Relaxed structures from a DFT study of these cases:
- tetrakis(dimethylamido)hafnium adsorbed on a full inhibitor layer of methanethiol (bound by MeSH → CH3S* + ½ H2; 6.3 per nm²) on bare Ru(0001)
- the reaction Hf(NMe2)4 → C8H23HfN4* + H* (by C-H scission; Hf(NMe2)4 = tetrakis(dimethylamido)hafnium) at a full inhibitor layer of methanethiol (bound by MeSH → CH3S* + ½ H2; 6.3 per nm²) on bare Ru(0001)
- the reaction [CH3S]* + Hf(NMe2)4 → NMe2* + [CH3S]Hf(NMe2)3 (Hf(NMe2)4 = tetrakis(dimethylamido)hafnium) at a full inhibitor layer of methanethiol (bound by MeSH → CH3S* + ½ H2; 6.3 per nm²) on bare Ru(0001)
- the reaction Hf(NMe2)4 → Hf(NMe2)3* + NMe2* (Hf(NMe2)4 = tetrakis(dimethylamido)hafnium) at a full inhibitor layer of methanethiol (bound by MeSH → CH3S* + ½ H2; 6.3 per nm²) on bare Ru(0001)
- tetrakis(dimethylamido)hafnium adsorbed on a full inhibitor layer of methanethiol (bound by MeSH → CH3S* + ½ H2; 6.3 per nm²), less one molecule per cell, on bare Ru(0001)
- the reaction Hf(NMe2)4 → C8H23HfN4* + H* (by C-H scission; Hf(NMe2)4 = tetrakis(dimethylamido)hafnium) at a full inhibitor layer of methanethiol (bound by MeSH → CH3S* + ½ H2; 6.3 per nm²), less one molecule per cell, on bare Ru(0001)
- the reaction [CH3S]* + Hf(NMe2)4 → NMe2* + [CH3S]Hf(NMe2)3 (Hf(NMe2)4 = tetrakis(dimethylamido)hafnium) at a full inhibitor layer of methanethiol (bound by MeSH → CH3S* + ½ H2; 6.3 per nm²), less one molecule per cell, on bare Ru(0001)

They can include metastable forms and reference structures, such as a clean host or a free molecule. Learned potentials proposed many of the starting structures, and made any amorphous part.

A slab (C10H30NRu100S8), relaxed in r2SCAN+rVV10 with the first 50 atoms held:
149
Lattice="13.485 0 0 -6.7425 11.6784 0 0 0 30" pbc="T T F"
Ru 0 1.557 6
Ru 2.697 1.557 6
Ru 5.394 1.557 6
Ru 8.091 1.557 6
Ru 10.788 1.557 6
Ru -1.349 3.893 6
Ru 1.348 3.893 6
Ru 4.045 3.893 6
Ru 6.742 3.893 6
Ru 9.439 3.893 6
Ru -2.697 6.229 6
Ru 0 6.229 6
Ru 2.697 6.229 6
Ru 5.394 6.229 6
Ru 8.091 6.229 6
Ru -4.046 8.564 6
Ru -1.349 8.564 6
Ru 1.348 8.564 6
Ru 4.045 8.564 6
Ru 6.742 8.564 6
Ru -5.394 10.9 6
Ru -2.697 10.9 6
Ru 0 10.9 6
Ru 2.697 10.9 6
Ru 5.394 10.9 6
Ru 1.348 0.779 8.126
Ru 4.045 0.779 8.126
Ru 6.742 0.779 8.126
Ru 9.439 0.779 8.126
Ru 12.136 0.779 8.126
Ru 0 3.114 8.126
Ru 2.697 3.114 8.126
Ru 5.394 3.114 8.126
Ru 8.091 3.114 8.126
Ru 10.788 3.114 8.126
Ru -1.349 5.45 8.126
Ru 1.348 5.45 8.126
Ru 4.045 5.45 8.126
Ru 6.742 5.45 8.126
Ru 9.439 5.45 8.126
Ru -2.697 7.786 8.126
Ru 0 7.786 8.126
Ru 2.697 7.786 8.126
Ru 5.394 7.786 8.126
Ru 8.091 7.786 8.126
Ru -4.046 10.121 8.126
Ru -1.349 10.121 8.126
Ru 1.348 10.121 8.126
Ru 4.045 10.121 8.126
Ru 6.742 10.121 8.126
Ru 0.021 1.552 10.247
Ru 5.393 1.558 10.239
Ru 8.108 1.561 10.234
Ru 1.374 3.889 10.245
Ru 6.737 3.879 10.24
Ru 9.443 3.881 10.215
Ru 0.018 6.215 10.243
Ru 2.705 6.223 10.225
Ru 8.101 6.22 10.236
Ru -4.039 8.56 10.208
Ru 1.361 8.572 10.229
Ru 6.749 8.56 10.236
Ru -5.381 10.897 10.248
Ru 0.007 10.893 10.236
Ru 2.705 10.893 10.219
Ru 2.705 1.566 10.251
Ru 10.794 1.565 10.28
Ru -1.361 3.876 10.257
Ru 4.036 3.872 10.274
Ru -2.696 6.236 10.284
Ru 5.403 6.222 10.254
Ru -1.359 8.546 10.267
Ru 4.055 8.58 10.27
Ru -2.693 10.884 10.264
Ru 5.38 10.887 10.276
Ru 1.378 0.74 12.281
Ru 4.084 0.744 12.319
Ru 6.726 0.768 12.303
Ru 9.416 0.779 12.307
Ru 12.195 0.768 12.306
Ru -0.008 3.1 12.28
Ru 5.429 3.143 12.29
Ru 8.054 3.087 12.299
Ru -1.301 5.443 12.31
Ru 1.378 5.417 12.316
Ru 4.103 5.427 12.335
Ru 6.722 5.443 12.276
Ru 9.406 5.447 12.317
Ru 5.45 7.741 12.304
Ru 8.083 7.738 12.284
Ru 0.018 7.791 12.297
Ru 2.69 7.759 12.287
Ru -4.061 10.143 12.321
Ru -1.313 10.134 12.275
Ru 1.328 10.093 12.296
Ru 6.727 10.121 12.302
Ru 2.695 3.045 12.451
Ru 10.834 3.084 12.556
Ru -2.662 7.763 12.579
Ru 4.097 10.089 12.584
S 9.242 3.917 14.013
S 2.762 6.287 14.022
S -4.248 8.594 14.019
S 2.516 10.973 14
S -1.137 6.923 14.064
S -1.134 2.436 14.178
S 5.627 9.46 14.218
S 5.45 0.601 14.264
H 1.307 1.071 14.367
N 2.724 2.672 14.401
H 4.146 4.119 14.943
H -0.43 10.066 14.904
C 2.072 1.546 15.015
H -2.193 10.208 15.179
H 2.792 0.763 15.298
C -1.233 10.719 15.26
C 3.586 3.294 15.379
H 5.528 11.585 15.396
H -1.5 4.44 15.454
C -0.99 3.505 15.673
C 5.837 10.577 15.674
H 4.304 2.563 15.784
C 9.107 3.479 15.789
H 0.072 3.689 15.83
C 3.035 6.832 15.755
H 9.114 7.032 15.825
H 3.933 7.452 15.757
C -4.457 8.118 15.778
C 2.487 10.94 15.828
H 1.529 1.853 15.926
H 9.329 2.415 15.874
C -1.195 7.107 15.884
H 6.9 10.578 15.916
H 8.077 3.678 16.081
H 2.163 7.415 16.054
H -1.196 8.169 16.128
H 8.021 8.42 16.066
H 1.518 11.339 16.131
H 2.986 3.665 16.229
H 2.605 9.91 16.162
H 3.292 11.566 16.208
H -2.089 6.621 16.272
H -0.302 6.622 16.28
H -1.049 11.01 16.297
H 9.802 4.074 16.38
H 3.159 5.961 16.398
H -3.71 8.608 16.402
H -1.431 2.996 16.53
H 5.258 10.194 16.515
